Relaxed structures from a DFT study of these cases:
- HfCl4 adsorbed on a full inhibitor layer of aniline (bound by aniline + OH* → C6H6N* + H2O; 2.7 per nm²), less one molecule per cell, on amorphous TiO2 with 4.1 OH per nm²
- the reaction O-H* + HfCl4 → O-HfCl3* + HCl at a full inhibitor layer of aniline (bound by aniline + OH* → C6H6N* + H2O; 2.7 per nm²), less one molecule per cell, on amorphous TiO2 with 4.1 OH per nm²
- the reaction [C6H6N]* + HfCl4 → Cl* + [C6H6N]HfCl3* at a full inhibitor layer of aniline (bound by aniline + OH* → C6H6N* + H2O; 2.7 per nm²) on amorphous TiO2 with 4.1 OH per nm²
- the reaction [C6H6N]* + HfCl4 → Cl* + [C6H6N]HfCl3 at a full inhibitor layer of aniline (bound by aniline + OH* → C6H6N* + H2O; 2.7 per nm²), less one molecule per cell, on amorphous TiO2 with 4.1 OH per nm²
- the reaction O-H* + HfCl4 → O-HfCl3* + HCl at a full inhibitor layer of aniline (bound by aniline + OH* → C6H6N* + H2O; 2.7 per nm²) on amorphous TiO2 with 4.1 OH per nm²
- HfCl4 adsorbed on a full inhibitor layer of aniline (bound by aniline + OH* → C6H6N* + H2O; 2.7 per nm²) on amorphous TiO2 with 4.1 OH per nm²

They can include metastable forms and reference structures, such as a clean host or a free molecule. Learned potentials proposed many of the starting structures, and made any amorphous part.

A slab (C18Cl4H21HfN3O72Ti36), relaxed in r2SCAN+rVV10 with the first 47 atoms held:
155
Lattice="13 0 0 -6.5 11.2583 0 0 0 30" pbc="T T F"
O 7.145 3.862 6
O -3.152 5.491 6.403
O 4.19 3.112 6.476
O 3.922 0.177 6.751
Ti 8.773 4.061 6.781
O -2.293 8.465 6.923
O 9.6 2.466 7.042
Ti 5.65 3.967 7.07
Ti -2.344 6.75 7.475
Ti 3.905 1.723 7.724
O 5.365 5.664 7.66
Ti -2.189 10.043 7.885
O -0.652 6.258 7.987
Ti 9.406 1.253 8.396
O 8.118 4.448 8.43
O 4.618 8.38 8.356
O 4.009 11.092 8.418
O 5.609 2.754 8.466
O 7.615 0.843 8.588
O 2.293 1.978 8.579
O -0.467 9.516 8.633
O -3.709 9.711 8.83
Ti 5.281 6.845 9.042
O 4.681 0.531 9.054
O -3.212 6.684 9.059
O 7.301 7.459 9.077
O 1.489 4.777 9.332
O 6.505 10.214 9.357
Ti 4.756 9.804 9.48
Ti 6.247 1.338 9.596
Ti 8.244 5.801 9.605
Ti 0.101 5.889 9.558
Ti -5.105 9.102 9.731
O 9.809 2.031 9.945
O 3.756 6.204 9.909
Ti 1.299 1.832 10.098
Ti 0.307 9.35 10.187
O 2.165 9.78 10.227
O -0.526 1.768 10.281
O 6.402 5.481 10.282
O 0.693 7.411 10.531
Ti 2.87 4.807 10.566
O -1.097 5.112 10.661
O 4.293 3.589 10.766
O 5.373 8.192 10.752
O -0.17 11.157 10.923
O 1.778 0.325 10.963
O 6.774 2.591 11.087
Ti 10.988 1.417 11.202
O 8.909 5.05 11.162
O 1.81 3.092 11.317
O -1.382 8.979 11.262
O 4.411 10.713 11.287
O -4.367 8.722 11.404
Ti 5.789 4.276 11.452
Ti -2.447 4.952 11.843
Ti 2.673 10.107 11.966
O 8.81 0.719 12.121
O 1.945 5.502 12.098
O 10.701 3.053 12.153
Ti 1.499 7.294 12.3
Ti -2.828 8.576 12.327
O 4.657 5.579 12.426
Ti 5.07 7.494 12.358
O 3.128 8.104 12.354
O 0.942 9.343 12.437
O -2.406 6.761 12.544
Ti 7.489 1.808 12.643
Ti -0.763 10.404 12.631
Ti 2.132 0.071 12.725
O -2.715 10.611 12.7
O 6.799 6.972 12.977
O 11.913 1.194 13.127
Ti 1.821 3.415 13.182
O 6.316 3.951 13.347
O 6.277 0.735 13.421
O 2.095 1.66 13.537
O -5.619 10.283 13.535
O 5.403 8.885 13.577
O -2.244 4.739 13.804
Ti -1.495 2.988 13.899
O 0.209 3.691 13.922
O 0.513 6.911 13.869
O -1.215 9.142 13.926
Ti 5.415 10.779 13.908
H 0.286 5.977 14.007
O -3.801 8.155 14.047
Ti 7.287 8.318 14.049
O 3.433 10.449 13.975
O 8.39 2.613 14.092
O 3.181 4.017 14.23
Ti 4.701 4.925 14.264
Ti -2.917 6.443 14.423
O 4.253 6.566 14.814
Ti 7.471 4.18 14.898
O 8.514 5.603 14.949
H 7.03 0.435 14.952
Ti -0.431 8.3 15.34
H 0.985 1.761 15.413
O 10.695 2.429 15.417
O 7.85 0.352 15.481
O 1.348 8.879 15.476
O -1.643 6.875 15.569
Ti 2.659 10.062 15.6
O 6.747 7.938 15.735
N 5.799 11.002 15.722
Ti 9.003 1.861 15.815
O 5.902 4.62 15.801
Cl 5.027 1.774 16.126
H 5.345 10.179 16.135
Ti 5.007 7.564 16.193
O 3.998 9.043 16.348
C 0.708 1.581 16.441
O 7.973 3.18 16.487
H -3.469 8.487 16.454
C -0.135 0.506 16.731
O 9.658 0.349 16.882
N -0.952 9.308 16.885
H 1.898 3.173 17.224
H 2.197 7.174 17.215
H -0.18 9.873 17.232
H 10.536 0.409 17.292
C -3.297 8.913 17.432
C 1.224 2.359 17.46
Hf 6.086 3.345 17.665
C -2.028 9.41 17.759
N 4.735 6.877 17.924
C 12.573 0.207 18.074
H 7.701 8.574 18.08
C 2.36 7.214 18.287
H 5.477 10.588 18.316
H 5.555 6.468 18.381
C -4.332 8.982 18.35
Cl 7.339 5.174 18.652
C 0.906 2.085 18.788
C 3.658 7.043 18.789
H 0.291 7.529 18.752
Cl 4.118 3.755 18.868
Cl 7.049 1.634 18.982
C -1.845 10.017 19.012
C 0.084 1.005 19.088
C 1.291 7.401 19.152
H -0.874 10.43 19.264
H 1.32 2.695 19.58
C -4.137 9.565 19.597
C -2.891 10.095 19.916
H -0.149 0.769 20.119
C 3.851 7.031 20.176
H -4.951 9.615 20.31
C 1.493 7.405 20.528
H 4.85 6.871 20.568
H -2.729 10.571 20.876
C 2.775 7.211 21.032
H 0.655 7.543 21.201
H 2.941 7.196 22.103

A slab (C18H21N3O72Ti36), relaxed in r2SCAN+rVV10 with the first 47 atoms held:
150
Lattice="13 0 0 -6.5 11.2583 0 0 0 30" pbc="T T F"
O 7.145 3.862 6
O -3.152 5.491 6.403
O 4.19 3.112 6.476
O 3.922 0.177 6.751
Ti 8.773 4.061 6.781
O -2.293 8.465 6.923
O 9.6 2.466 7.042
Ti 5.65 3.967 7.07
Ti -2.344 6.75 7.475
Ti 3.905 1.723 7.724
O 5.365 5.664 7.66
Ti -2.189 10.043 7.885
O -0.652 6.258 7.987
Ti 9.406 1.253 8.396
O 8.118 4.448 8.43
O 4.618 8.38 8.356
O 4.009 11.092 8.418
O 5.609 2.754 8.466
O 7.615 0.843 8.588
O 2.293 1.978 8.579
O -0.467 9.516 8.633
O -3.709 9.711 8.83
Ti 5.281 6.845 9.042
O 4.681 0.531 9.054
O -3.212 6.684 9.059
O 7.301 7.459 9.077
O 1.489 4.777 9.332
O 6.505 10.214 9.357
Ti 4.756 9.804 9.48
Ti 6.247 1.338 9.596
Ti 8.244 5.801 9.605
Ti 0.101 5.889 9.558
Ti -5.105 9.102 9.731
O 9.809 2.031 9.945
O 3.756 6.204 9.909
Ti 1.299 1.832 10.098
Ti 0.307 9.35 10.187
O 2.165 9.78 10.227
O -0.526 1.768 10.281
O 6.402 5.481 10.282
O 0.693 7.411 10.531
Ti 2.87 4.807 10.566
O -1.097 5.112 10.661
O 4.293 3.589 10.766
O 5.373 8.192 10.752
O -0.17 11.157 10.923
O 1.778 0.325 10.963
O 6.786 2.572 11.064
Ti 10.989 1.422 11.196
O 8.898 5.037 11.157
O 1.808 3.089 11.329
O -1.377 8.979 11.29
O 4.389 10.725 11.275
Ti 5.81 4.254 11.437
O -4.376 8.742 11.417
Ti -2.457 4.951 11.833
Ti 2.662 10.151 11.958
O 10.706 3.048 12.14
O 1.968 5.521 12.101
O 8.771 0.735 12.158
Ti 1.529 7.308 12.287
O 3.137 8.144 12.345
Ti -2.84 8.583 12.336
O 4.703 5.603 12.355
Ti 5.07 7.519 12.373
O 0.941 9.351 12.446
O -2.437 6.764 12.532
Ti -0.753 10.412 12.64
Ti 2.135 0.076 12.731
Ti 7.445 1.854 12.682
O -2.708 10.611 12.72
O 6.81 7 12.992
O 11.944 1.187 13.123
Ti 1.848 3.401 13.195
O 6.327 3.876 13.306
O 6.256 0.749 13.466
O 2.103 1.65 13.564
O 5.435 8.947 13.563
O -5.594 10.309 13.595
O -2.269 4.732 13.78
Ti -1.475 3 13.876
O 0.228 3.722 13.915
O 0.556 6.911 13.877
H 0.324 5.975 13.999
O -1.185 9.182 13.989
O 3.471 10.503 14.028
Ti 5.442 10.811 13.972
O 8.377 2.614 14.127
O -3.792 8.174 14.068
Ti 7.296 8.33 14.067
O 3.241 3.993 14.206
Ti 4.747 4.95 14.172
Ti -2.929 6.427 14.418
O 4.258 6.669 14.618
H 7.073 0.39 14.995
Ti 7.475 4.183 15.039
O 8.522 5.625 15.009
Ti -0.37 8.231 15.296
O 10.766 2.431 15.392
O -1.585 6.803 15.499
O 1.362 8.911 15.482
O 7.84 0.366 15.598
O 5.876 4.75 15.641
Ti 2.697 10.08 15.634
H 0.419 2.235 15.652
Ti 9.036 1.899 15.803
O 6.707 7.932 15.751
N 5.911 11.015 15.806
Ti 4.961 7.487 16.102
H 5.609 10.13 16.221
C 0.868 1.621 16.415
O 3.995 8.991 16.373
O 8.136 3.228 16.533
H -3.434 8.367 16.528
C 0.422 0.31 16.599
O 9.782 0.365 16.854
H 2.211 7.141 16.878
H 10.747 0.389 16.95
N -0.878 8.936 17.036
H 2.203 3.165 17.056
C 1.875 2.142 17.21
H -0.09 9.376 17.501
C -3.144 8.225 17.561
C -5.496 10.795 17.613
C 2.223 6.449 17.714
N 4.648 6.415 17.656
H 7.174 9.773 17.76
H 0.086 6.376 17.871
H 5.436 5.863 17.98
C -1.844 8.567 17.961
H 7.945 7.481 18.138
C 2.458 1.363 18.205
C 3.452 5.994 18.22
C 1.028 6.018 18.273
C 2.018 0.059 18.401
C -4.065 7.757 18.484
H 3.247 1.775 18.823
H -4.031 10.691 19.163
C 1.024 5.132 19.346
C 3.438 5.092 19.295
C -1.533 8.5 19.33
H 4.38 4.733 19.695
H -0.534 8.772 19.657
C 2.237 4.673 19.848
H 0.088 4.802 19.777
C -3.739 7.663 19.832
C -2.47 8.057 20.25
H 8.536 7.299 20.549
H 2.25 3.978 20.679
H -2.2 8.002 21.298

A slab (C18Cl4H21HfN3O72Ti36), relaxed in r2SCAN+rVV10 with the first 47 atoms held:
155
Lattice="13 0 0 -6.5 11.2583 0 0 0 30" pbc="T T F"
O 7.145 3.862 6
O -3.152 5.491 6.403
O 4.19 3.112 6.476
O 3.922 0.177 6.751
Ti 8.773 4.061 6.781
O -2.293 8.465 6.923
O 9.6 2.466 7.042
Ti 5.65 3.967 7.07
Ti -2.344 6.75 7.475
Ti 3.905 1.723 7.724
O 5.365 5.664 7.66
Ti -2.189 10.043 7.885
O -0.652 6.258 7.987
Ti 9.406 1.253 8.396
O 8.118 4.448 8.43
O 4.618 8.38 8.356
O 4.009 11.092 8.418
O 5.609 2.754 8.466
O 7.615 0.843 8.588
O 2.293 1.978 8.579
O -0.467 9.516 8.633
O -3.709 9.711 8.83
Ti 5.281 6.845 9.042
O 4.681 0.531 9.054
O -3.212 6.684 9.059
O 7.301 7.459 9.077
O 1.489 4.777 9.332
O 6.505 10.214 9.357
Ti 4.756 9.804 9.48
Ti 6.247 1.338 9.596
Ti 8.244 5.801 9.605
Ti 0.101 5.889 9.558
Ti -5.105 9.102 9.731
O 9.809 2.031 9.945
O 3.756 6.204 9.909
Ti 1.299 1.832 10.098
Ti 0.307 9.35 10.187
O 2.165 9.78 10.227
O -0.526 1.768 10.281
O 6.402 5.481 10.282
O 0.693 7.411 10.531
Ti 2.87 4.807 10.566
O -1.097 5.112 10.661
O 4.293 3.589 10.766
O 5.373 8.192 10.752
O -0.17 11.157 10.923
O 1.778 0.325 10.963
O 6.777 2.555 11.128
Ti 10.985 1.429 11.198
O 8.902 5.046 11.163
O -1.392 8.978 11.237
O 1.816 3.082 11.334
O 4.382 10.745 11.261
Ti 5.817 4.233 11.427
O -4.376 8.776 11.425
Ti -2.449 4.967 11.838
Ti 2.651 10.166 11.965
O 1.949 5.515 12.098
O 8.775 0.769 12.19
O 10.695 3.061 12.157
O 4.655 5.585 12.315
Ti 1.507 7.3 12.294
O 3.115 8.134 12.311
Ti -2.8 8.599 12.321
Ti 5.041 7.52 12.355
O 0.924 9.361 12.435
O -2.418 6.77 12.524
Ti -0.733 10.452 12.634
Ti 2.136 0.057 12.728
O -2.687 10.651 12.695
Ti 7.466 1.864 12.788
O 6.755 6.938 13.005
O 11.939 1.195 13.126
Ti 1.853 3.374 13.2
O 6.277 3.885 13.356
O 6.297 0.721 13.506
O 5.459 8.949 13.487
O 2.096 1.627 13.584
O -5.583 10.307 13.628
O -2.188 4.761 13.793
Ti -1.452 3.016 13.868
O 0.249 3.692 13.941
O 0.536 6.926 13.888
O -1.267 9.1 13.875
O 3.471 10.412 13.89
Ti 5.446 10.799 13.923
H 0.304 5.993 14.024
O -3.821 8.135 14.043
Ti 7.279 8.298 14.04
Ti 4.662 5.019 14.111
O 3.223 3.976 14.23
O 8.311 2.605 14.309
Ti -2.907 6.457 14.415
O 4.109 6.708 14.559
Ti 7.358 4.278 15.005
O 8.572 5.554 14.966
Ti -0.427 8.341 15.283
O 10.783 2.437 15.4
O 1.339 8.982 15.366
Ti 2.832 9.894 15.526
O 5.847 5.134 15.579
O -1.653 6.915 15.567
H 0.87 1.726 15.679
O 6.694 7.904 15.708
N 5.652 10.953 15.789
Ti 9.135 2.063 16.01
Ti 5.017 7.234 16.096
H -3.42 8.796 16.247
H 5.406 10.032 16.168
O 8.899 0.31 16.298
O 4.024 8.791 16.328
H 2.205 6.713 16.479
C 0.386 1.613 16.641
O 7.785 3.355 16.614
C 12.499 0.55 16.833
N -0.882 9.389 16.828
C -3.293 9.373 17.152
H -0.045 9.743 17.285
H 1.345 3.315 17.523
H -0.04 6.397 17.476
C 2.108 6.407 17.516
H -5.378 9.402 17.594
C -2.005 9.754 17.553
C 0.661 2.488 17.68
N 4.523 6.392 17.744
O 9.619 2.527 17.891
C -4.395 9.728 17.914
H 2.124 11.196 18.027
C 11.942 0.341 18.103
C 0.851 6.231 18.074
H 10.41 2.183 18.342
H 5.27 6.036 18.334
Cl 8.057 6.074 18.322
C 3.266 6.18 18.283
H 4.78 10.755 18.267
Hf 8.137 3.762 18.645
C -1.865 10.526 18.719
C 0.072 2.308 18.929
H -0.874 10.834 19.034
C 12.225 1.222 19.141
C -4.247 10.482 19.073
Cl 1.964 10.694 19.222
Cl 6.055 2.972 19.316
C 0.71 5.82 19.396
C -2.974 10.885 19.464
C 3.114 5.733 19.605
H 0.288 3 19.733
H -5.113 10.756 19.661
H -0.276 5.696 19.827
H 11.785 1.053 20.118
C 1.851 5.563 20.15
H 3.999 5.534 20.199
H 3.658 0.221 20.36
Cl 9.362 3.693 20.66
H 1.759 5.23 21.177

A slab (C18Cl3H20HfN3O72Ti36), relaxed in r2SCAN+rVV10 with the first 47 atoms held:
153
Lattice="13 0 0 -6.5 11.2583 0 0 0 30" pbc="T T F"
O 7.145 3.862 6
O -3.152 5.491 6.403
O 4.19 3.112 6.476
O 3.922 0.177 6.751
Ti 8.773 4.061 6.781
O -2.293 8.465 6.923
O 9.6 2.466 7.042
Ti 5.65 3.967 7.07
Ti -2.344 6.75 7.475
Ti 3.905 1.723 7.724
O 5.365 5.664 7.66
Ti -2.189 10.043 7.885
O -0.652 6.258 7.987
Ti 9.406 1.253 8.396
O 8.118 4.448 8.43
O 4.618 8.38 8.356
O 4.009 11.092 8.418
O 5.609 2.754 8.466
O 7.615 0.843 8.588
O 2.293 1.978 8.579
O -0.467 9.516 8.633
O -3.709 9.711 8.83
Ti 5.281 6.845 9.042
O 4.681 0.531 9.054
O -3.212 6.684 9.059
O 7.301 7.459 9.077
O 1.489 4.777 9.332
O 6.505 10.214 9.357
Ti 4.756 9.804 9.48
Ti 6.247 1.338 9.596
Ti 8.244 5.801 9.605
Ti 0.101 5.889 9.558
Ti -5.105 9.102 9.731
O 9.809 2.031 9.945
O 3.756 6.204 9.909
Ti 1.299 1.832 10.098
Ti 0.307 9.35 10.187
O 2.165 9.78 10.227
O -0.526 1.768 10.281
O 6.402 5.481 10.282
O 0.693 7.411 10.531
Ti 2.87 4.807 10.566
O -1.097 5.112 10.661
O 4.293 3.589 10.766
O 5.373 8.192 10.752
O -0.17 11.157 10.923
O 1.778 0.325 10.963
O 6.774 2.553 11.131
Ti 10.986 1.429 11.197
O 8.903 5.042 11.161
O -1.4 8.977 11.222
O 1.816 3.081 11.335
O 4.382 10.745 11.262
Ti 5.816 4.233 11.428
O -4.379 8.781 11.428
Ti -2.449 4.963 11.838
Ti 2.65 10.165 11.965
O 1.951 5.514 12.097
O 8.772 0.768 12.194
O 10.69 3.057 12.163
O 4.656 5.588 12.318
Ti 1.508 7.299 12.291
O 3.115 8.134 12.311
Ti -2.797 8.598 12.315
Ti 5.043 7.521 12.355
O 0.921 9.361 12.43
O -2.429 6.768 12.521
Ti -0.736 10.455 12.627
Ti 2.134 0.054 12.727
O -2.687 10.655 12.693
Ti 7.462 1.862 12.791
O 6.755 6.941 13.012
O 11.942 1.193 13.123
Ti 1.853 3.371 13.202
O 6.276 3.887 13.356
O 6.293 0.716 13.51
O 5.458 8.949 13.492
O 2.099 1.624 13.584
O -5.586 10.308 13.633
O -2.183 4.764 13.796
O -1.273 9.078 13.84
Ti -1.457 3.011 13.872
O 0.249 3.685 13.944
O 0.529 6.917 13.879
O 3.471 10.41 13.889
Ti 5.441 10.799 13.922
H 0.302 5.982 14.01
Ti 7.279 8.302 14.048
Ti 4.662 5.021 14.114
O -3.823 8.134 14.052
O 3.222 3.978 14.232
O 8.296 2.604 14.318
Ti -2.909 6.459 14.412
O 4.107 6.711 14.561
Ti 7.359 4.277 15.006
O 8.573 5.556 14.962
Ti -0.438 8.339 15.261
O 1.329 8.977 15.349
O 10.772 2.417 15.39
Ti 2.815 9.906 15.525
O 5.846 5.127 15.58
O -1.656 6.926 15.575
H 0.877 1.708 15.66
O 6.683 7.912 15.715
N 5.647 10.952 15.791
Ti 9.123 2.045 16.019
Ti 5 7.255 16.095
H 5.394 10.035 16.175
O 8.867 0.307 16.271
O 4.006 8.802 16.344
H -3.419 8.644 16.43
H 2.18 6.753 16.509
C 0.392 1.609 16.625
O 7.789 3.367 16.627
N -0.892 9.478 16.741
C 12.499 0.554 16.828
H -0.063 9.963 17.071
C -3.277 9.362 17.226
H 1.36 3.318 17.483
H -0.052 6.431 17.528
C 2.096 6.425 17.54
C -1.996 9.877 17.475
C 0.672 2.497 17.652
N 4.513 6.385 17.732
H -5.329 9.34 17.799
O 9.64 2.535 17.888
C -4.352 9.763 18.002
C 11.942 0.364 18.101
C 0.845 6.244 18.111
H 10.453 2.215 18.314
H 5.266 6.003 18.299
Cl 8.067 6.127 18.268
C 3.262 6.173 18.285
H 4.769 10.787 18.269
C -1.841 10.82 18.506
Hf 8.206 3.821 18.627
H -0.856 11.234 18.701
C 0.084 2.335 18.904
C -4.186 10.685 19.03
C 12.233 1.254 19.129
C -2.924 11.219 19.269
Cl 6.18 3.005 19.432
C 0.718 5.805 19.426
C 3.125 5.697 19.599
H -5.032 10.991 19.63
H 0.303 3.034 19.699
H -0.262 5.674 19.867
H 3.72 0.689 20.058
H 11.798 1.101 20.11
C 1.869 5.523 20.158
H 4.016 5.478 20.177
Cl 9.526 3.849 20.589
H 1.788 5.167 21.178

A slab (C18H21N3O72Ti36), relaxed in r2SCAN+rVV10 with the first 47 atoms held:
150
Lattice="13 0 0 -6.5 11.2583 0 0 0 30" pbc="T T F"
O 7.145 3.862 6
O -3.152 5.491 6.403
O 4.19 3.112 6.476
O 3.922 0.177 6.751
Ti 8.773 4.061 6.781
O -2.293 8.465 6.923
O 9.6 2.466 7.042
Ti 5.65 3.967 7.07
Ti -2.344 6.75 7.475
Ti 3.905 1.723 7.724
O 5.365 5.664 7.66
Ti -2.189 10.043 7.885
O -0.652 6.258 7.987
Ti 9.406 1.253 8.396
O 8.118 4.448 8.43
O 4.618 8.38 8.356
O 4.009 11.092 8.418
O 5.609 2.754 8.466
O 7.615 0.843 8.588
O 2.293 1.978 8.579
O -0.467 9.516 8.633
O -3.709 9.711 8.83
Ti 5.281 6.845 9.042
O 4.681 0.531 9.054
O -3.212 6.684 9.059
O 7.301 7.459 9.077
O 1.489 4.777 9.332
O 6.505 10.214 9.357
Ti 4.756 9.804 9.48
Ti 6.247 1.338 9.596
Ti 8.244 5.801 9.605
Ti 0.101 5.889 9.558
Ti -5.105 9.102 9.731
O 9.809 2.031 9.945
O 3.756 6.204 9.909
Ti 1.299 1.832 10.098
Ti 0.307 9.35 10.187
O 2.165 9.78 10.227
O -0.526 1.768 10.281
O 6.402 5.481 10.282
O 0.693 7.411 10.531
Ti 2.87 4.807 10.566
O -1.097 5.112 10.661
O 4.293 3.589 10.766
O 5.373 8.192 10.752
O -0.17 11.157 10.923
O 1.778 0.325 10.963
O 6.786 2.581 11.062
Ti 10.988 1.415 11.192
O 8.905 5.041 11.158
O 1.807 3.086 11.336
O -1.358 8.966 11.331
O 4.389 10.725 11.264
Ti 5.806 4.259 11.441
O -4.409 8.703 11.416
Ti -2.45 4.944 11.833
Ti 2.664 10.148 11.955
O 10.711 3.042 12.146
O 1.962 5.525 12.099
O 8.777 0.728 12.162
O 4.687 5.61 12.341
Ti 1.531 7.31 12.285
O 3.141 8.147 12.341
Ti -2.87 8.562 12.304
Ti 5.067 7.523 12.374
O 0.952 9.349 12.45
O -2.419 6.759 12.528
Ti 2.156 0.082 12.733
Ti 7.439 1.846 12.669
Ti -0.748 10.396 12.672
O -2.714 10.545 12.745
O 6.811 6.978 12.981
O 11.947 1.169 13.12
Ti 1.868 3.398 13.21
O 6.31 3.894 13.319
O 6.236 0.77 13.453
O 5.469 8.959 13.539
O 2.159 1.65 13.566
O -5.588 10.316 13.57
O -2.213 4.741 13.778
Ti -1.454 2.992 13.869
O 0.247 3.697 13.925
O 0.546 6.935 13.872
H 0.296 6.002 13.98
Ti 7.325 8.322 14.02
O 3.502 10.494 14.024
Ti 5.465 10.811 13.983
O 8.356 2.619 14.113
O -3.75 8.178 14.053
O -1.05 9.317 14.146
O 3.244 4.034 14.214
Ti 4.751 4.991 14.166
Ti -2.891 6.426 14.417
O 4.292 6.722 14.591
H 7.074 0.331 14.99
Ti 7.467 4.197 15.038
O 8.564 5.602 15
O 10.734 2.44 15.364
Ti -0.3 8.237 15.376
O -1.575 6.838 15.515
O 7.857 0.314 15.572
O 5.893 4.859 15.635
O 1.461 8.824 15.583
Ti 2.757 10.051 15.634
O 6.784 7.945 15.708
Ti 9.015 1.879 15.77
N 6.006 11.121 15.813
Ti 5.036 7.486 16.103
C 0.675 0.559 16.231
H -4.596 10.055 16.191
H 5.99 10.195 16.245
O 4.13 9.021 16.331
C -4.617 11.123 16.363
C 0.648 1.923 16.52
H -0.292 2.455 16.492
O 8.111 3.202 16.514
H -3.304 8.324 16.581
C 3.047 0.529 16.722
O 9.846 0.354 16.791
H 10.827 0.365 16.78
H -2.531 11.224 16.816
C 1.819 2.583 16.874
C 3.025 1.899 16.963
H 1.785 3.646 17.089
N -0.767 8.919 17.136
H 3.929 2.425 17.245
C -3.088 8.39 17.639
H 0.036 9.343 17.59
N 4.615 6.622 17.761
H 7.074 5.634 17.992
H 3.729 7 18.089
C -1.79 8.724 18.052
H 7.905 7.953 18.215
C 4.993 5.521 18.524
C 6.324 5.089 18.553
C -4.099 8.196 18.567
H 7.713 3.649 19.289
C 6.68 3.973 19.293
C 4.042 4.822 19.281
H 3.007 5.151 19.268
C -1.553 8.873 19.429
H -0.557 9.14 19.767
C -3.849 8.33 19.928
C 5.729 3.273 20.029
C 4.408 3.71 20.023
C -2.57 8.678 20.35
H 6.013 2.402 20.605
H 3.656 3.176 20.59
H -4.642 8.176 20.648
H -2.359 8.794 21.407

A slab (C18Cl4H21HfN3O72Ti36), relaxed in r2SCAN+rVV10 with the first 47 atoms held:
155
Lattice="13 0 0 -6.5 11.2583 0 0 0 30" pbc="T T F"
O 7.145 3.862 6
O -3.152 5.491 6.403
O 4.19 3.112 6.476
O 3.922 0.177 6.751
Ti 8.773 4.061 6.781
O -2.293 8.465 6.923
O 9.6 2.466 7.042
Ti 5.65 3.967 7.07
Ti -2.344 6.75 7.475
Ti 3.905 1.723 7.724
O 5.365 5.664 7.66
Ti -2.189 10.043 7.885
O -0.652 6.258 7.987
Ti 9.406 1.253 8.396
O 8.118 4.448 8.43
O 4.618 8.38 8.356
O 4.009 11.092 8.418
O 5.609 2.754 8.466
O 7.615 0.843 8.588
O 2.293 1.978 8.579
O -0.467 9.516 8.633
O -3.709 9.711 8.83
Ti 5.281 6.845 9.042
O 4.681 0.531 9.054
O -3.212 6.684 9.059
O 7.301 7.459 9.077
O 1.489 4.777 9.332
O 6.505 10.214 9.357
Ti 4.756 9.804 9.48
Ti 6.247 1.338 9.596
Ti 8.244 5.801 9.605
Ti 0.101 5.889 9.558
Ti -5.105 9.102 9.731
O 9.809 2.031 9.945
O 3.756 6.204 9.909
Ti 1.299 1.832 10.098
Ti 0.307 9.35 10.187
O 2.165 9.78 10.227
O -0.526 1.768 10.281
O 6.402 5.481 10.282
O 0.693 7.411 10.531
Ti 2.87 4.807 10.566
O -1.097 5.112 10.661
O 4.293 3.589 10.766
O 5.373 8.192 10.752
O -0.17 11.157 10.923
O 1.778 0.325 10.963
O 6.791 2.578 11.087
Ti 10.991 1.419 11.199
O 8.893 5.032 11.155
O 1.798 3.101 11.317
O -1.374 8.987 11.297
O 4.387 10.726 11.273
Ti 5.801 4.255 11.443
O -4.414 8.749 11.423
Ti -2.456 4.931 11.822
Ti 2.663 10.152 11.958
O 10.709 3.043 12.141
O 1.925 5.528 12.119
O 8.773 0.729 12.186
O 4.646 5.592 12.309
Ti 1.534 7.328 12.304
O 3.129 8.131 12.283
Ti -2.866 8.569 12.297
Ti 5.074 7.505 12.364
O 0.956 9.343 12.435
O -2.439 6.762 12.49
Ti 2.15 0.06 12.735
Ti 7.445 1.849 12.695
Ti -0.754 10.406 12.651
O -2.7 10.533 12.798
O 6.794 6.973 12.983
O 11.893 1.172 13.148
Ti 1.832 3.406 13.191
O 6.191 0.78 13.432
O 6.22 3.895 13.351
O 2.193 1.656 13.505
O 5.455 8.957 13.491
O -5.605 10.349 13.614
O -2.244 4.747 13.766
Ti -1.497 2.994 13.895
O 0.232 3.631 13.964
O -3.787 8.18 14.021
Ti 7.287 8.337 14.04
O -0.965 9.157 14.032
Ti 5.405 10.785 13.981
O 8.353 2.73 14.084
Ti 4.661 5.005 14.134
O 0.771 7.063 14.096
O 3.447 10.408 14.06
O 3.152 4.045 14.265
H 0.755 6.126 14.345
Ti -2.973 6.43 14.357
O 4.172 6.735 14.492
H 7.025 0.417 14.987
Ti 7.372 4.258 15.026
O 8.504 5.619 14.978
O 7.916 0.416 15.377
O 10.704 2.459 15.398
Ti -0.382 8.183 15.438
H 0.775 1.917 15.501
O -1.683 6.887 15.453
O 5.82 5.061 15.598
O 6.712 7.913 15.687
Ti 2.726 10.095 15.741
Ti 8.961 1.959 15.77
N 5.89 10.928 15.829
Ti 4.982 7.348 16.057
O 1.18 9.162 16.17
H 5.519 10.065 16.237
C 1.142 1.293 16.301
O 3.998 8.884 16.269
O 7.976 3.25 16.485
C 0.479 0.1 16.594
O 9.831 0.382 16.771
H 10.806 0.442 16.784
H 2.769 2.599 16.784
Cl -1.707 9.559 16.912
C 2.252 1.679 17.037
H 1.19 6.879 17.147
N 0.216 7.137 17.313
H 1.189 4.657 17.534
N 4.544 6.547 17.72
C -5.579 10.582 17.678
C 0.147 4.748 17.834
C -0.483 5.995 17.782
H 6.908 9.656 17.918
H 6.886 5.305 17.973
C 2.698 0.9 18.099
H -2.328 7.043 18.13
H 3.772 7.092 18.113
C -1.825 6.085 18.167
H -0.025 2.674 18.33
C -0.541 3.625 18.278
Hf 0.404 9.144 18.327
C -4.482 10.987 18.421
Cl 7.067 0.255 18.49
C 4.814 5.437 18.52
C 6.086 4.857 18.55
C -2.511 4.958 18.591
H 3.57 1.203 18.667
C -1.875 3.721 18.655
H 9.45 5.051 18.887
H 10.591 2.847 19.012
Cl 2.559 8.713 19.205
H -4.143 10.373 19.248
H 7.306 3.279 19.318
C 6.321 3.729 19.32
C 3.8 4.891 19.319
H 2.818 5.353 19.324
C 5.306 3.176 20.095
C 4.049 3.772 20.099
Cl -0.873 8.635 20.207
H 5.499 2.295 20.694
H 3.253 3.362 20.71
